Relaxed point defects in SbAs3B4O16 (R3)

Each is one defect in a periodic cell, named by the atoms that it adds and removes. Nearby atoms may have rearranged, and its site needn't be the most stable one. Unless it was free, the lattice is the bulk crystal's, which may come from another functional.

One O vacancy (As12B16O63Sb4), relaxed in r2SCAN:
95
Lattice="0 10.5516 5.5383 9.138 -15.8275 0 9.138 15.8275 0" pbc="T T T"
O 2.613 0.497 0.049
B 12.264 -7.443 0.242
B 5.636 -6.892 0.232
B 7.667 0.376 0.247
B 4.9 6.477 0.19
B 5.668 8.981 0.231
B 9.509 -1.482 0.272
B 10.183 1.024 0.313
B 14.015 6.445 0.309
B 12.225 8.343 0.264
B 9.558 14.328 0.275
B 16.405 0.684 0.418
B 1.269 0.633 0.468
O 8.542 -11.75 1.006
B 9.138 -10.549 1.031
O 10.528 -10.421 1.022
O 8.4 -9.371 1
O 3.973 -3.896 0.968
O 13.159 -3.819 1.05
B 4.696 -2.732 1.003
O 6.065 -2.743 0.957
B 13.787 -2.596 1.017
O 15.167 -2.535 1.008
O 4.042 -1.518 0.983
O 13.066 -1.431 0.952
O 8.417 4.037 1.038
B 9.067 5.249 1.024
O 10.44 5.293 1.013
O 8.352 6.423 0.969
O 9.811 -1.487 1.648
O 7.459 0.051 1.596
O 5.301 6.458 1.554
O 2.968 8.043 1.608
O 12.044 8.07 1.641
O 5.5 9.268 1.607
O 14.565 9.313 1.586
O 10.124 17.083 1.639
O 9.948 1.318 1.668
O 14.37 6.491 1.683
O 9.707 14.298 1.705
O 7.444 16.008 1.674
Sb 4.601 7.897 2.635
Sb 9.038 -0.053 2.719
Sb 13.676 7.993 2.682
Sb 9.074 15.802 2.729
O 6.21 7.665 3.845
O 13.036 9.527 3.849
O 10.712 -0.177 3.909
O 8.412 1.505 3.867
O 3.604 6.619 3.858
O 15.315 7.868 3.884
O 3.964 9.405 3.851
O 10.711 15.617 3.913
O 8.504 17.348 3.868
O 8.109 -1.26 3.963
O 12.736 6.731 3.969
O 8.091 14.551 3.956
O 11.282 2.387 4.939
O 5.485 4.842 4.881
O 14.656 4.935 4.949
O 6.727 10.167 4.917
O 6.024 16.567 4.867
O 5.993 0.674 5.021
O 10.668 8.621 4.996
O 15.76 10.362 5.023
O 10.032 12.806 5.006
O 11.234 18.135 4.988
As 4.013 5.607 5.127
As 6.877 8.506 5.131
As 7.416 17.463 5.144
As 8.833 -2.332 5.156
As 11.35 0.717 5.168
As 7.401 1.577 5.197
As 13.177 5.692 5.203
O 1.651 8.437 5.173
As 15.986 8.682 5.174
As 3.002 9.431 5.206
As 12.027 9.582 5.181
As 8.53 13.523 5.218
As 11.34 16.474 5.213
O 13.706 2.684 5.315
O 0.327 10.445 5.33
O 8.444 24.053 5.302
O 4.52 2.618 5.363
O 8.47 8.103 5.377
O 9.133 10.53 5.357
O 7.373 12.345 5.428
O 3.813 16.112 5.388
O 7.025 19.058 5.406
O 11.962 20.3 5.403
O 6.976 3.171 5.464
O 12.004 4.539 5.47
O 11.571 11.145 5.533
O 16.54 12.513 5.523
O 12.917 16.044 5.526
